Relaxed structures from a DFT study of these cases:
- (dimethylamino)trimethylsilane adsorbed on amorphous Si3N4 with 4.3 F and 4.3 NH per nm²
- the reaction SiMe3(NMe2) → SiMe3* + NMe2* (opening one of the surface's Si-N bonds; SiMe3(NMe2) = (dimethylamino)trimethylsilane) on amorphous Si3N4 with 4.3 F and 4.3 NH per nm²
- the reaction N-H* + SiMe3(NMe2) → N-SiMe3* + HNMe2 (SiMe3(NMe2) = (dimethylamino)trimethylsilane) on amorphous Si3N4 with 4.3 F and 4.3 NH per nm²

They can include metastable forms and reference structures, such as a clean host or a free molecule. Learned potentials proposed many of the starting structures, and made any amorphous part.

A slab (C5F5H33N42Si32), relaxed in r2SCAN+rVV10 with the first 39 atoms held:
117
Lattice="10.7284 0 0 0.5929 10.8538 0 0 0 30" pbc="T T F"
H 2.188 4.547 6
H 5.754 2.33 6.18
H 10.494 4.26 6.169
H 3.997 7.335 6.398
H 6.981 8.052 6.418
H 3.483 2.948 6.589
H 6.258 10.457 6.727
H 5.228 4.858 6.786
Si 1.007 4.578 6.898
H 1.956 8.568 7.009
H 10.335 1.802 7.178
N 3.734 6.919 7.282
Si 5.192 1.868 7.478
N 3.711 2.662 7.536
N 8.811 6.255 7.483
H 2.967 10.382 7.474
N 5.474 0.144 7.553
H 8.732 0.884 7.606
H 11.187 8.916 7.608
N 0.959 6.191 7.706
Si 7.428 7.49 7.714
N 8.138 0.096 7.828
Si 4.791 5.75 7.882
Si 2.231 7.385 7.867
N 10.335 8.554 8.019
N 1.193 3.546 8.276
Si 10.277 6.88 8.401
N 3.258 10.443 8.433
Si 10.619 2.415 8.501
N 6.178 6.616 8.522
Si 6.696 0.455 8.708
N 6.376 2.136 8.84
Si 2.89 3.427 8.774
Si 9.291 9.658 8.783
Si 8.696 4.95 8.914
N 7.897 8.588 8.904
N 9.094 3.269 8.985
N 3.942 4.813 9.137
N 2.371 7.853 9.543
Si 2.265 0.799 9.618
N 0.54 1.138 9.563
Si 3.483 9.262 9.636
Si 7.497 3.032 9.814
N 9.795 5.959 9.791
N 7.269 4.738 9.883
N 3.081 2.27 10.005
N 4.979 8.638 10.024
Si 6.639 8.919 10.035
Si 6.419 6.197 10.209
N 7.102 10.532 10.344
N 9.639 10.51 10.32
Si 3.923 5.097 10.827
N 3.424 10.564 10.809
Si 10.521 0.255 10.895
Si 1.957 7.073 11.11
N 7.056 7.578 11.066
N 5.009 6.292 11.238
N 2.297 5.341 11.284
N 7.795 2.447 11.416
Si 10.021 5.751 11.458
Si 8.419 10.33 11.53
Si 3.656 2.458 11.634
N 4.644 3.804 11.639
Si 4.693 7.945 11.635
N 0.958 9.68 11.625
N 11.098 7.056 11.744
N 10.5 4.108 11.826
N 3.03 7.998 12.146
N 4.745 1.272 12.224
Si 9.425 2.744 12.229
N 10.481 1.359 12.26
Si 1.429 4.245 12.346
Si 4.377 10.708 12.263
Si 10.634 8.566 12.441
N 8.951 8.852 12.38
Si 6.47 1.743 12.478
H 4.995 4.09 12.546
N 8.71 6.019 12.532
Si 7.919 7.504 12.501
N 2.208 2.71 12.574
N 5.279 9.277 12.606
N 7.362 0.378 12.898
Si 2.131 9.361 12.86
Si 1.272 1.397 13.212
H 8.622 5.39 13.318
N 2.93 10.842 13.314
H 5.581 9.149 13.563
F 6.316 2.798 13.666
F 8.981 3.058 13.728
F 1.397 4.937 13.785
F 7.011 7.528 13.819
H 7.851 10.76 13.806
N 0.862 8.78 13.883
H 0.977 8.073 14.595
F 0.798 1.769 14.676
H 4.618 1.484 15.157
H 8.859 0.796 15.296
H 9.337 9.264 15.348
H 4.426 9.503 15.357
H 7.464 1.777 15.731
H 5.65 8.312 15.843
N 7.737 10.542 15.825
C 8.007 0.866 15.978
H 7.903 8.442 15.981
C 8.522 9.333 16.076
C 4.746 1.374 16.237
C 5.102 9.2 16.162
H 5.268 2.26 16.603
H 3.746 1.373 16.679
Si 6.197 10.633 16.676
H 8.408 0.957 16.998
H 4.468 8.904 17.002
H 8.978 9.336 17.078
C 6.483 10.549 18.526
H 6.93 9.596 18.82
H 6.551 0.493 18.871
H 5.539 10.648 19.068

A slab (C5F5H33N42Si32), relaxed in r2SCAN+rVV10 with the first 39 atoms held:
117
Lattice="10.7284 0 0 0.5929 10.8538 0 0 0 30" pbc="T T F"
H 2.188 4.547 6
H 5.754 2.33 6.18
H 10.494 4.26 6.169
H 3.997 7.335 6.398
H 6.981 8.052 6.418
H 3.483 2.948 6.589
H 6.258 10.457 6.727
H 5.228 4.858 6.786
Si 1.007 4.578 6.898
H 1.956 8.568 7.009
H 10.335 1.802 7.178
N 3.734 6.919 7.282
Si 5.192 1.868 7.478
N 3.711 2.662 7.536
N 8.811 6.255 7.483
H 2.967 10.382 7.474
N 5.474 0.144 7.553
H 8.732 0.884 7.606
H 11.187 8.916 7.608
N 0.959 6.191 7.706
Si 7.428 7.49 7.714
N 8.138 0.096 7.828
Si 4.791 5.75 7.882
Si 2.231 7.385 7.867
N 10.335 8.554 8.019
N 1.193 3.546 8.276
Si 10.277 6.88 8.401
N 3.258 10.443 8.433
Si 10.619 2.415 8.501
N 6.178 6.616 8.522
Si 6.696 0.455 8.708
N 6.376 2.136 8.84
Si 2.89 3.427 8.774
Si 9.291 9.658 8.783
Si 8.696 4.95 8.914
N 7.897 8.588 8.904
N 9.094 3.269 8.985
N 3.942 4.813 9.137
N 2.371 7.853 9.543
Si 2.264 0.797 9.618
N 0.539 1.138 9.564
Si 3.484 9.262 9.636
Si 7.496 3.033 9.814
N 9.795 5.958 9.791
N 7.269 4.739 9.882
N 3.084 2.268 10
N 4.981 8.638 10.026
Si 6.641 8.92 10.038
Si 6.42 6.199 10.209
N 9.64 10.503 10.322
N 7.106 10.533 10.352
Si 3.926 5.096 10.826
N 3.423 10.563 10.809
Si 10.52 0.252 10.896
Si 1.959 7.07 11.108
N 7.058 7.578 11.066
N 5.01 6.291 11.239
N 2.299 5.339 11.282
N 7.791 2.452 11.416
Si 10.02 5.748 11.458
Si 8.423 10.321 11.537
Si 3.66 2.456 11.627
N 4.648 3.802 11.636
Si 4.692 7.943 11.636
N 0.957 9.678 11.627
N 11.1 7.05 11.743
N 10.499 4.106 11.828
N 3.03 7.995 12.144
N 4.747 1.268 12.213
Si 9.423 2.742 12.228
N 10.479 1.357 12.262
Si 1.431 4.242 12.343
Si 4.374 10.707 12.265
Si 10.638 8.558 12.44
N 8.956 8.845 12.386
Si 6.47 1.732 12.474
H 5 4.086 12.543
N 8.71 6.016 12.534
Si 7.917 7.501 12.504
N 2.212 2.71 12.564
N 5.27 9.275 12.61
N 7.36 0.367 12.901
Si 2.132 9.359 12.858
Si 1.276 1.4 13.207
H 8.621 5.386 13.32
N 2.924 10.843 13.311
H 5.596 9.159 13.56
F 6.308 2.778 13.67
F 8.974 3.052 13.729
F 1.401 4.932 13.783
F 6.999 7.524 13.814
H 7.455 0.002 13.861
N 0.869 8.769 13.88
H 0.984 8.064 14.594
F 0.821 1.796 14.671
H 4.842 0.679 14.965
H 10.314 10.725 15.086
H 9.06 8.694 15.262
H 9.043 1.407 15.629
H 5.328 9.955 15.768
C 4.887 0.173 15.932
C 9.107 0.345 15.855
H 7.055 2.777 15.904
N 8.371 10.588 15.862
H 7.491 8.679 16.071
C 8.477 9.147 16.069
H 4.034 0.527 16.517
H 9.635 0.222 16.815
Si 6.509 0.516 16.795
C 6.855 2.344 16.884
H 8.976 8.899 17.019
H 5.989 2.861 17.306
H 7.711 2.553 17.53
H 6.743 9.615 18.538
C 7.026 10.67 18.531
H 7.988 10.76 19.041
H 5.694 0.357 19.129

A slab (C5F5H33N42Si32), relaxed in r2SCAN+rVV10 with the first 39 atoms held:
117
Lattice="10.7284 0 0 0.5929 10.8538 0 0 0 30" pbc="T T F"
H 2.188 4.547 6
H 5.754 2.33 6.18
H 10.494 4.26 6.169
H 3.997 7.335 6.398
H 6.981 8.052 6.418
H 3.483 2.948 6.589
H 6.258 10.457 6.727
H 5.228 4.858 6.786
Si 1.007 4.578 6.898
H 1.956 8.568 7.009
H 10.335 1.802 7.178
N 3.734 6.919 7.282
Si 5.192 1.868 7.478
N 3.711 2.662 7.536
N 8.811 6.255 7.483
H 2.967 10.382 7.474
N 5.474 0.144 7.553
H 8.732 0.884 7.606
H 11.187 8.916 7.608
N 0.959 6.191 7.706
Si 7.428 7.49 7.714
N 8.138 0.096 7.828
Si 4.791 5.75 7.882
Si 2.231 7.385 7.867
N 10.335 8.554 8.019
N 1.193 3.546 8.276
Si 10.277 6.88 8.401
N 3.258 10.443 8.433
Si 10.619 2.415 8.501
N 6.178 6.616 8.522
Si 6.696 0.455 8.708
N 6.376 2.136 8.84
Si 2.89 3.427 8.774
Si 9.291 9.658 8.783
Si 8.696 4.95 8.914
N 7.897 8.588 8.904
N 9.094 3.269 8.985
N 3.942 4.813 9.137
N 2.371 7.853 9.543
Si 2.267 0.799 9.617
N 0.542 1.138 9.561
Si 3.484 9.262 9.637
Si 7.497 3.03 9.816
N 9.794 5.959 9.791
N 7.27 4.737 9.886
N 3.083 2.271 10.004
N 4.979 8.636 10.025
Si 6.637 8.918 10.034
Si 6.418 6.197 10.21
N 7.101 10.531 10.34
N 9.64 10.518 10.318
Si 3.921 5.1 10.826
N 3.426 10.566 10.809
Si 10.523 0.258 10.894
Si 1.958 7.077 11.111
N 7.054 7.578 11.065
N 5.008 6.293 11.241
N 2.295 5.345 11.284
N 7.793 2.438 11.419
Si 10.021 5.755 11.459
Si 8.418 10.338 11.52
Si 3.652 2.461 11.634
N 4.641 3.807 11.64
Si 4.698 7.948 11.642
N 0.958 9.682 11.618
N 11.096 7.061 11.742
N 10.498 4.111 11.829
N 3.032 8.003 12.146
N 4.743 1.276 12.224
Si 9.424 2.746 12.233
N 10.479 1.361 12.259
Si 1.428 4.248 12.347
Si 4.376 10.711 12.265
Si 10.631 8.573 12.438
N 8.946 8.86 12.372
Si 6.46 1.75 12.482
H 4.988 4.095 12.548
N 8.711 6.023 12.533
Si 7.918 7.506 12.5
N 2.205 2.713 12.574
N 5.279 9.285 12.609
N 7.359 0.383 12.904
Si 2.129 9.365 12.858
Si 1.268 1.4 13.212
H 8.628 5.4 13.325
N 2.926 10.847 13.311
H 5.653 9.2 13.548
F 6.314 2.809 13.666
F 8.977 3.057 13.73
H 7.738 10.678 13.726
F 1.399 4.941 13.786
F 7.007 7.533 13.813
N 0.857 8.794 13.877
H 0.951 8.106 14.61
F 0.797 1.774 14.675
H 9.169 8.762 15.147
H 4.202 0.629 15.224
H 8.385 1.057 15.324
H 4.597 9.126 15.438
H 5.705 1.462 15.649
N 6.366 10.212 15.826
C 5.053 0.63 15.913
H 5.951 8.151 16.03
C 5.449 9.113 16.129
C 8.846 8.65 16.183
H 8.281 7.721 16.272
C 8.265 0.846 16.388
Si 7.883 10.15 16.73
H 9.27 0.734 16.801
H 9.744 8.556 16.798
H 4.644 0.816 16.92
H 7.819 1.726 16.854
H 5.029 9.186 17.145
C 7.535 10.019 18.567
H 7.062 9.068 18.826
H 6.881 10.822 18.915
H 8.464 10.086 19.138

A slab (C5F5H33N42Si32), relaxed in r2SCAN+rVV10 with the first 39 atoms held:
117
Lattice="10.7284 0 0 0.5929 10.8538 0 0 0 30" pbc="T T F"
H 2.188 4.547 6
H 5.754 2.33 6.18
H 10.494 4.26 6.169
H 3.997 7.335 6.398
H 6.981 8.052 6.418
H 3.483 2.948 6.589
H 6.258 10.457 6.727
H 5.228 4.858 6.786
Si 1.007 4.578 6.898
H 1.956 8.568 7.009
H 10.335 1.802 7.178
N 3.734 6.919 7.282
Si 5.192 1.868 7.478
N 3.711 2.662 7.536
N 8.811 6.255 7.483
H 2.967 10.382 7.474
N 5.474 0.144 7.553
H 8.732 0.884 7.606
H 11.187 8.916 7.608
N 0.959 6.191 7.706
Si 7.428 7.49 7.714
N 8.138 0.096 7.828
Si 4.791 5.75 7.882
Si 2.231 7.385 7.867
N 10.335 8.554 8.019
N 1.193 3.546 8.276
Si 10.277 6.88 8.401
N 3.258 10.443 8.433
Si 10.619 2.415 8.501
N 6.178 6.616 8.522
Si 6.696 0.455 8.708
N 6.376 2.136 8.84
Si 2.89 3.427 8.774
Si 9.291 9.658 8.783
Si 8.696 4.95 8.914
N 7.897 8.588 8.904
N 9.094 3.269 8.985
N 3.942 4.813 9.137
N 2.371 7.853 9.543
Si 2.265 0.798 9.618
N 0.54 1.138 9.564
Si 3.483 9.262 9.637
Si 7.498 3.03 9.816
N 9.796 5.959 9.791
N 7.27 4.737 9.886
N 3.084 2.269 10.002
N 4.978 8.636 10.024
Si 6.636 8.919 10.033
Si 6.418 6.197 10.21
N 7.101 10.532 10.341
N 9.64 10.514 10.321
Si 3.922 5.101 10.826
N 3.425 10.565 10.81
Si 10.523 0.256 10.897
Si 1.957 7.078 11.112
N 7.055 7.579 11.063
N 5.009 6.293 11.24
N 2.296 5.346 11.284
N 7.795 2.437 11.416
Si 10.023 5.752 11.459
Si 8.416 10.336 11.524
Si 3.655 2.46 11.631
N 4.643 3.806 11.636
Si 4.697 7.947 11.64
N 0.958 9.68 11.623
N 11.096 7.06 11.744
N 10.499 4.108 11.828
N 3.032 8.004 12.147
N 4.742 1.276 12.223
Si 9.426 2.744 12.234
N 10.481 1.358 12.264
Si 1.43 4.247 12.346
Si 4.375 10.711 12.267
Si 10.631 8.571 12.443
N 8.945 8.858 12.381
Si 6.462 1.749 12.479
H 4.992 4.092 12.543
N 8.713 6.022 12.532
Si 7.919 7.504 12.497
N 2.208 2.713 12.568
N 5.277 9.284 12.608
N 7.353 0.381 12.903
Si 2.129 9.364 12.863
Si 1.274 1.403 13.213
H 8.613 5.389 13.315
N 2.928 10.846 13.316
H 5.683 9.191 13.531
F 6.313 2.82 13.653
F 8.975 3.058 13.73
H 7.77 10.691 13.748
F 1.399 4.938 13.785
F 7.001 7.52 13.806
N 0.858 8.789 13.881
H 0.951 8.105 14.618
F 0.815 1.795 14.674
H 9.289 0.011 14.907
H 4.762 0.717 15.182
H 9.026 7.964 15.391
H 4.909 9.228 15.514
H 6.319 1.398 15.669
H 8.612 1.351 15.829
N 6.785 10.148 15.809
C 8.971 0.323 15.903
C 5.588 0.623 15.898
H 6.194 8.136 16.052
C 5.788 9.14 16.165
C 8.955 8.242 16.445
H 9.868 0.343 16.528
Si 8.336 9.993 16.643
H 5.171 0.828 16.896
H 8.332 7.501 16.95
H 9.958 8.172 16.875
H 5.422 9.259 17.197
C 8.119 10.365 18.467
H 7.209 0.544 18.631
H 7.38 9.711 18.936
H 9.063 10.228 19.001

A slab (C5F5H33N42Si32), relaxed in r2SCAN+rVV10 with the first 39 atoms held:
117
Lattice="10.7284 0 0 0.5929 10.8538 0 0 0 30" pbc="T T F"
H 2.188 4.547 6
H 5.754 2.33 6.18
H 10.494 4.26 6.169
H 3.997 7.335 6.398
H 6.981 8.052 6.418
H 3.483 2.948 6.589
H 6.258 10.457 6.727
H 5.228 4.858 6.786
Si 1.007 4.578 6.898
H 1.956 8.568 7.009
H 10.335 1.802 7.178
N 3.734 6.919 7.282
Si 5.192 1.868 7.478
N 3.711 2.662 7.536
N 8.811 6.255 7.483
H 2.967 10.382 7.474
N 5.474 0.144 7.553
H 8.732 0.884 7.606
H 11.187 8.916 7.608
N 0.959 6.191 7.706
Si 7.428 7.49 7.714
N 8.138 0.096 7.828
Si 4.791 5.75 7.882
Si 2.231 7.385 7.867
N 10.335 8.554 8.019
N 1.193 3.546 8.276
Si 10.277 6.88 8.401
N 3.258 10.443 8.433
Si 10.619 2.415 8.501
N 6.178 6.616 8.522
Si 6.696 0.455 8.708
N 6.376 2.136 8.84
Si 2.89 3.427 8.774
Si 9.291 9.658 8.783
Si 8.696 4.95 8.914
N 7.897 8.588 8.904
N 9.094 3.269 8.985
N 3.942 4.813 9.137
N 2.371 7.853 9.543
Si 2.265 0.799 9.618
N 0.54 1.138 9.563
Si 3.483 9.262 9.636
Si 7.497 3.032 9.814
N 9.795 5.959 9.791
N 7.269 4.738 9.883
N 3.082 2.27 10.005
N 4.98 8.637 10.024
Si 6.639 8.919 10.035
Si 6.419 6.198 10.21
N 7.102 10.532 10.344
N 9.639 10.51 10.32
Si 3.924 5.097 10.827
N 3.425 10.564 10.809
Si 10.521 0.255 10.895
Si 1.957 7.073 11.11
N 7.056 7.578 11.066
N 5.009 6.292 11.239
N 2.297 5.341 11.284
N 7.795 2.447 11.415
Si 10.021 5.751 11.458
Si 8.419 10.33 11.529
Si 3.656 2.458 11.634
N 4.643 3.804 11.639
Si 4.693 7.945 11.635
N 0.958 9.68 11.625
N 11.098 7.056 11.744
N 10.5 4.108 11.825
N 3.03 7.998 12.146
N 4.745 1.273 12.224
Si 9.425 2.745 12.229
N 10.481 1.359 12.26
Si 1.429 4.245 12.346
Si 4.378 10.708 12.263
Si 10.634 8.566 12.441
N 8.951 8.853 12.379
Si 6.47 1.743 12.478
H 4.994 4.09 12.547
N 8.711 6.02 12.533
Si 7.919 7.505 12.502
N 2.208 2.711 12.574
N 5.278 9.277 12.606
N 7.362 0.377 12.898
Si 2.131 9.361 12.86
Si 1.272 1.397 13.212
H 8.621 5.39 13.319
N 2.93 10.842 13.315
H 5.584 9.148 13.562
F 6.317 2.798 13.665
F 8.982 3.059 13.728
F 1.397 4.937 13.785
F 7.011 7.53 13.819
H 7.855 10.759 13.807
N 0.863 8.78 13.882
H 0.977 8.073 14.595
F 0.799 1.769 14.676
H 4.621 1.477 15.152
H 8.901 0.745 15.275
H 9.33 9.211 15.341
H 4.445 9.525 15.364
H 7.524 1.755 15.701
N 7.761 10.527 15.819
H 5.641 8.322 15.886
C 8.052 0.837 15.957
H 7.89 8.426 16.008
C 8.527 9.308 16.078
C 4.792 1.396 16.227
C 5.108 9.227 16.181
H 5.346 2.281 16.545
H 3.812 1.427 16.711
Si 6.226 10.648 16.676
H 8.456 0.933 16.976
H 4.461 8.961 17.021
H 8.996 9.32 17.074
C 6.523 10.579 18.524
H 6.946 9.618 18.828
H 6.618 0.509 18.852
H 5.588 10.713 19.073

A slab (C5F5H33N42Si32), relaxed in r2SCAN+rVV10 with the first 39 atoms held:
117
Lattice="10.7284 0 0 0.5929 10.8538 0 0 0 30" pbc="T T F"
H 2.188 4.547 6
H 5.754 2.33 6.18
H 10.494 4.26 6.169
H 3.997 7.335 6.398
H 6.981 8.052 6.418
H 3.483 2.948 6.589
H 6.258 10.457 6.727
H 5.228 4.858 6.786
Si 1.007 4.578 6.898
H 1.956 8.568 7.009
H 10.335 1.802 7.178
N 3.734 6.919 7.282
Si 5.192 1.868 7.478
N 3.711 2.662 7.536
N 8.811 6.255 7.483
H 2.967 10.382 7.474
N 5.474 0.144 7.553
H 8.732 0.884 7.606
H 11.187 8.916 7.608
N 0.959 6.191 7.706
Si 7.428 7.49 7.714
N 8.138 0.096 7.828
Si 4.791 5.75 7.882
Si 2.231 7.385 7.867
N 10.335 8.554 8.019
N 1.193 3.546 8.276
Si 10.277 6.88 8.401
N 3.258 10.443 8.433
Si 10.619 2.415 8.501
N 6.178 6.616 8.522
Si 6.696 0.455 8.708
N 6.376 2.136 8.84
Si 2.89 3.427 8.774
Si 9.291 9.658 8.783
Si 8.696 4.95 8.914
N 7.897 8.588 8.904
N 9.094 3.269 8.985
N 3.942 4.813 9.137
N 2.371 7.853 9.543
Si 2.268 0.802 9.616
N 0.545 1.14 9.562
Si 3.481 9.264 9.639
Si 7.495 3.032 9.816
N 9.793 5.96 9.791
N 7.269 4.738 9.884
N 3.087 2.272 10.004
N 4.98 8.645 10.032
Si 6.64 8.916 10.038
Si 6.419 6.198 10.211
N 7.107 10.531 10.347
N 9.651 10.51 10.314
Si 3.923 5.096 10.828
N 3.424 10.57 10.808
Si 10.534 0.25 10.897
Si 1.953 7.075 11.11
N 7.059 7.576 11.068
N 5.005 6.295 11.232
N 2.295 5.342 11.287
N 7.785 2.447 11.419
Si 10.016 5.752 11.458
Si 8.43 10.33 11.515
Si 3.658 2.458 11.635
Si 4.682 7.945 11.636
N 0.969 9.679 11.634
N 4.645 3.807 11.65
N 11.094 7.056 11.744
N 10.491 4.105 11.818
N 3.023 7.996 12.147
N 4.747 1.267 12.222
Si 9.422 2.741 12.23
N 10.482 1.358 12.257
Si 1.421 4.237 12.336
Si 4.371 10.705 12.264
Si 10.636 8.57 12.44
N 8.953 8.862 12.372
Si 6.464 1.748 12.487
N 8.708 6.023 12.536
Si 7.923 7.513 12.503
N 2.207 2.708 12.57
H 4.963 4.107 12.567
N 5.272 9.27 12.616
N 7.383 0.387 12.89
Si 2.132 9.351 12.892
Si 1.272 1.394 13.21
H 8.633 5.404 13.332
N 2.931 10.842 13.319
H 5.438 9.112 13.603
F 6.309 2.772 13.697
F 8.98 3.048 13.729
F 1.364 4.919 13.781
F 7.055 7.569 13.846
H 7.966 10.746 13.768
N 0.841 8.788 13.886
H 3.655 6.092 13.973
H 0.958 8.111 14.625
F 0.806 1.771 14.675
H 5.268 6.149 14.711
C 4.226 5.867 14.876
H 4.196 4.785 15.042
H 4.76 10.061 15.489
H 5.54 8.458 15.584
H 1.037 6.417 15.813
N 3.475 8.478 16.018
C 4.787 9.109 16.036
H 2.427 10.292 16.184
Si 3.473 6.752 16.341
C 1.719 6.184 16.633
H 1.715 5.095 16.726
H 1.521 8.874 16.708
C 2.51 9.331 16.702
H 5.127 9.338 17.058
H 1.306 6.595 17.557
H 5.538 6.616 17.733
H 2.798 9.535 17.746
C 4.486 6.355 17.867
H 4.441 5.286 18.089
H 4.119 6.89 18.747

A slab (C5F5H33N42Si32), relaxed in r2SCAN+rVV10 with the first 39 atoms held:
117
Lattice="10.7284 0 0 0.5929 10.8538 0 0 0 30" pbc="T T F"
H 2.188 4.547 6
H 5.754 2.33 6.18
H 10.494 4.26 6.169
H 3.997 7.335 6.398
H 6.981 8.052 6.418
H 3.483 2.948 6.589
H 6.258 10.457 6.727
H 5.228 4.858 6.786
Si 1.007 4.578 6.898
H 1.956 8.568 7.009
H 10.335 1.802 7.178
N 3.734 6.919 7.282
Si 5.192 1.868 7.478
N 3.711 2.662 7.536
N 8.811 6.255 7.483
H 2.967 10.382 7.474
N 5.474 0.144 7.553
H 8.732 0.884 7.606
H 11.187 8.916 7.608
N 0.959 6.191 7.706
Si 7.428 7.49 7.714
N 8.138 0.096 7.828
Si 4.791 5.75 7.882
Si 2.231 7.385 7.867
N 10.335 8.554 8.019
N 1.193 3.546 8.275
Si 10.277 6.88 8.401
N 3.258 10.443 8.433
Si 10.619 2.415 8.501
N 6.178 6.616 8.522
Si 6.696 0.455 8.708
N 6.376 2.136 8.839
Si 2.89 3.427 8.774
Si 9.291 9.658 8.783
Si 8.696 4.95 8.914
N 7.897 8.588 8.904
N 9.094 3.269 8.985
N 3.942 4.813 9.137
N 2.371 7.853 9.543
Si 2.215 0.801 9.611
N 0.506 1.11 9.61
Si 3.461 9.271 9.636
Si 7.5 3.034 9.804
N 9.798 5.97 9.792
N 7.262 4.736 9.87
N 3.07 2.262 9.992
N 4.976 8.702 10.036
Si 6.645 8.92 10.028
Si 6.406 6.192 10.2
N 7.16 10.528 10.336
N 9.753 10.354 10.394
Si 3.899 5.135 10.819
N 3.309 10.554 10.818
N 7.044 7.568 11.03
Si 10.579 0.153 11.084
Si 1.915 7.128 11.128
N 4.986 6.326 11.215
N 2.279 5.398 11.289
N 7.813 2.443 11.395
Si 9.996 5.771 11.461
Si 8.441 10.282 11.535
Si 3.67 2.493 11.601
N 4.649 3.844 11.612
Si 4.669 7.972 11.625
N 10.494 4.133 11.815
N 11.066 7.089 11.797
N 4.775 1.287 12.126
N 3.001 8.047 12.108
Si 9.439 2.765 12.215
Si 4.367 10.754 12.219
N 10.525 1.412 12.284
Si 1.419 4.288 12.329
N 0.839 9.68 12.305
Si 6.487 1.753 12.443
N 8.812 8.836 12.436
H 4.99 4.119 12.527
N 8.64 5.981 12.488
Si 7.823 7.458 12.503
N 2.242 2.792 12.553
N 5.248 9.307 12.61
Si 10.461 8.426 12.734
N 7.409 0.407 12.879
Si 1.324 1.486 13.207
Si 2.341 9.348 13.155
N 2.402 0.133 13.286
H 8.637 5.404 13.32
F 6.298 2.782 13.645
H 5.38 9.152 13.605
F 8.973 3.067 13.71
F 6.813 7.358 13.738
H 7.9 10.745 13.74
F 1.336 4.954 13.786
H 2.729 6.721 14.155
N 10.444 7.94 14.377
H 11.014 7.126 14.577
F 0.888 1.892 14.677
N 2.701 8.749 14.715
H 9.398 0.172 14.821
C 2.888 7.344 15.028
H 7.425 9.222 15.256
H 3.912 7.173 15.39
H 2.893 10.632 15.645
H 2.206 7.007 15.817
Si 9.839 8.75 15.809
C 10.286 10.557 15.765
C 2.993 9.576 15.875
H 0.625 10.733 15.883
C 7.979 8.69 16.032
H 7.583 7.675 16.077
H 4.025 9.396 16.208
H 9.183 0.248 16.563
H 2.336 9.334 16.716
H 7.756 9.182 16.984
H 10.279 6.784 17.24
C 10.539 7.845 17.288
H 0.893 7.916 17.379
H 10.104 8.243 18.208

A slab (C3F5H26N41Si32), relaxed in r2SCAN+rVV10 with the first 39 atoms held:
107
Lattice="10.7284 0 0 0.5929 10.8538 0 0 0 30" pbc="T T F"
H 2.188 4.547 6
H 5.754 2.33 6.18
H 10.494 4.261 6.169
H 3.997 7.335 6.398
H 6.981 8.052 6.417
H 3.483 2.948 6.589
H 6.258 10.457 6.727
H 5.228 4.859 6.786
Si 1.007 4.577 6.898
H 1.956 8.568 7.009
H 10.335 1.802 7.178
N 3.734 6.919 7.282
Si 5.192 1.868 7.478
N 3.711 2.662 7.536
N 8.811 6.255 7.483
H 2.967 10.382 7.474
N 5.474 0.144 7.553
H 8.732 0.884 7.606
H 11.187 8.916 7.608
N 0.959 6.191 7.706
Si 7.428 7.49 7.714
N 8.138 0.096 7.828
Si 4.791 5.75 7.882
Si 2.231 7.385 7.867
N 10.335 8.554 8.019
N 1.193 3.546 8.275
Si 10.277 6.88 8.401
N 3.258 10.443 8.433
Si 10.619 2.415 8.501
N 6.178 6.616 8.522
Si 6.697 0.455 8.707
N 6.376 2.136 8.839
Si 2.889 3.427 8.774
Si 9.291 9.658 8.783
Si 8.696 4.95 8.914
N 7.897 8.588 8.904
N 9.094 3.269 8.985
N 3.942 4.813 9.137
N 2.371 7.853 9.543
Si 2.27 0.801 9.616
N 0.546 1.14 9.556
Si 3.481 9.263 9.638
Si 7.495 3.033 9.815
N 9.794 5.959 9.793
N 7.268 4.739 9.883
N 3.088 2.271 10.003
N 4.979 8.639 10.033
Si 6.639 8.916 10.039
Si 6.419 6.199 10.213
N 7.101 10.532 10.348
N 9.64 10.518 10.311
Si 3.92 5.097 10.827
N 3.433 10.57 10.807
Si 10.53 0.246 10.879
Si 1.952 7.074 11.11
N 7.06 7.578 11.07
N 5.006 6.293 11.24
N 2.292 5.341 11.281
N 7.784 2.451 11.42
Si 10.017 5.754 11.462
Si 8.424 10.333 11.516
Si 3.655 2.456 11.634
N 4.64 3.805 11.646
Si 4.679 7.944 11.64
N 0.977 9.659 11.566
N 11.094 7.06 11.745
N 10.493 4.107 11.831
N 4.746 1.27 12.226
N 10.477 1.345 12.25
Si 9.423 2.737 12.229
N 3.02 7.997 12.15
Si 1.427 4.242 12.344
Si 4.373 10.707 12.267
Si 10.636 8.581 12.423
N 8.954 8.866 12.373
Si 6.463 1.752 12.489
N 8.703 6.022 12.534
Si 7.922 7.514 12.507
N 2.202 2.705 12.567
H 4.982 4.095 12.556
N 5.269 9.271 12.619
N 7.373 0.385 12.889
Si 2.115 9.366 12.853
Si 1.266 1.393 13.202
H 8.641 5.411 13.338
N 2.921 10.84 13.31
H 5.522 9.125 13.589
F 6.311 2.781 13.692
F 8.983 3.029 13.732
F 1.407 4.924 13.785
F 7.047 7.572 13.845
H 8.02 10.784 13.788
N 0.843 8.804 13.87
F 0.787 1.751 14.668
H 9.908 6.618 15.451
H 8.86 9.425 15.473
H 9.944 10.834 15.506
Si 0.498 8.708 15.571
H 0.854 6.265 15.849
C 9.773 9.836 15.917
C 10.766 6.963 16.037
H 2.887 8.689 16.233
H 2.235 10.333 16.254
C 2.011 9.291 16.49
H 9.591 9.94 16.989
H 10.487 6.893 17.091
H 1.865 9.213 17.569
